Lu2ZrN2S2 (P-6m2)

This crystal was modelled from Y2ZrN2S2 (P-6m2; itself a randomly generated crystal) by replacing Y by Lu.

The geometry is from PBE (VASP, 520 eV cutoff) under symmetry constraints. Single-point runs followed with the hybrid PBE0@PBE (GPAW) and rSCAN (VASP). Values from the machine-learned potential SevenNet-l3i5 follow a separate relaxation.

Computing times, on virtual CPUs of a shared server
Method | k-points | One run
PBE (VASP) | 8×8×2 | not given
rSCAN (VASP) | 8×8×2 | not given
PBE0@PBE (GPAW) | 4×4×1 | 1.8 min on 2 CPUs
SevenNet-l3i5 | n/a | under 1 s on 1 CPU
One run is the wall time to compute the 7-atom cell from scratch, at fixed geometry with those k-points, plus any analysis of its bands, orbitals and charges, which differs between methods.

A machine-learned potential finds that this structure, once disturbed, distorts and gains at least 163 meV per atom. The formation energy's elemental references include the S8 molecule.

Property | Method and value
Band gap (eV) | PBE gives 0.94, PBE0@PBE gives 2.72, rSCAN gives 1.21
Formation energy (eV/atom) | PBE gives −1.476, SevenNet-l3i5 gives −1.503
Volume per atom (Å³) | PBE gives 18.18, SevenNet-l3i5 gives 18.15
Harmonic-mean electron mass (m_e) | PBE gives 0.555
Harmonic-mean hole mass (m_e) | PBE gives 0.26

In PBE the gap is indirect; the valence edge is mainly N p and S p; the conduction edge is mainly Zr d.

At 0 K, SevenNet-l3i5 finds it unstable, with imaginary vibration at the zone centre (down to 43i cm⁻¹).

The crystal is hexagonal (P-6m2). Its primitive cell in POSCAR format:
Lu2ZrN2S2
1.0
3.5643 0 0
-1.7822 3.0868 0
0 0 11.5664
N S Lu Zr
2 2 2 1
Direct
0 0 0
0.6667 0.3333 0.5
0 0 0.7302
0 0 0.2698
0.3333 0.6667 0.8716
0.3333 0.6667 0.1284
0 0 0.5

Zr has 3 N at 2.06 and 2 S at 2.66 Å.